Relaxed surfaces of ZrIrSn (P-62m)

Miller indices refer to the conventional cell with roughly a = 7.3 Å, c = 3.7 Å. A slab's termination, or an adsorbate's site, needn't be the most stable one. Unless it was free, the lattice is the bulk crystal's, which may come from another functional.

A (30-32) slab (24 Ir, 24 Sn and 24 Zr atoms), relaxed in r2SCAN with the first 32 atoms held:
72
Lattice="7.3139 0 0 0 16.9332 0 0 0 25.3695" pbc="T T F"
Ir 0 4.402 10.583
Zr 0.764 7.224 10.583
Ir 3.657 7.224 10.583
Ir 0 10.046 10.583
Sn 1.949 15.691 10.583
Zr 1.447 12.573 10.845
Sn 2.683 9.729 10.864
Zr 5.104 11.584 11.723
Sn 6.34 14.428 11.703
Ir 0 0 11.984
Zr 4.421 0 11.984
Ir 3.657 2.822 11.984
Sn 5.606 8.467 11.984
Ir 3.657 14.111 11.984
Zr 5.104 5.349 12.246
Sn 6.34 2.505 12.265
Zr 1.447 4.36 13.124
Sn 2.683 7.204 13.104
Sn 1.949 1.243 13.385
Ir 0 6.887 13.385
Zr 0.764 9.709 13.385
Ir 3.657 9.709 13.385
Ir 0 12.531 13.385
Zr 1.447 15.059 13.647
Sn 2.683 12.214 13.666
Zr 5.104 14.069 14.525
Sn 6.34 16.913 14.505
Ir 0 2.485 14.786
Zr 4.421 2.485 14.786
Ir 3.657 5.308 14.786
Sn 5.606 10.952 14.786
Ir 3.657 16.596 14.786
Sn 2.773 2.334 7.357
Sn 2.803 7.467 7.71
Sn 2.016 13.354 7.659
Zr 1.587 16.502 7.812
Ir 3.49 4.759 7.938
Zr 0.839 4.884 8.016
Ir 0.186 2.176 8.186
Ir 0.121 7.851 8.245
Zr 1.511 10.256 8.279
Sn 6.322 12.006 8.62
Sn 5.569 6.07 8.962
Zr 5.16 9.245 9.026
Sn 6.234 0.017 9.208
Ir 7.301 14.432 9.195
Ir 3.566 0.479 9.315
Zr 4.437 14.453 9.323
Zr 5.096 2.936 9.425
Ir 3.629 11.797 9.363
Zr 1.425 1.906 10.369
Sn 2.697 4.76 10.403
Sn 6.354 4.949 14.967
Zr 5.082 7.803 15
Zr 1.439 6.773 15.945
Zr 0.78 12.189 16.047
Ir 7.286 14.846 16.006
Ir 7.223 9.23 16.054
Sn 2.577 9.692 16.162
Ir 3.644 12.211 16.174
Zr 1.503 0.464 16.344
Sn 1.912 3.639 16.408
Sn 2.665 14.636 16.75
Ir 3.778 1.859 17.124
Zr 5.168 16.387 17.09
Ir 3.843 7.533 17.183
Zr 4.496 4.825 17.354
Ir 7.147 4.95 17.431
Zr 5.244 10.14 17.557
Sn 6.46 2.242 17.659
Sn 5.673 13.288 17.711
Sn 6.43 7.375 18.012
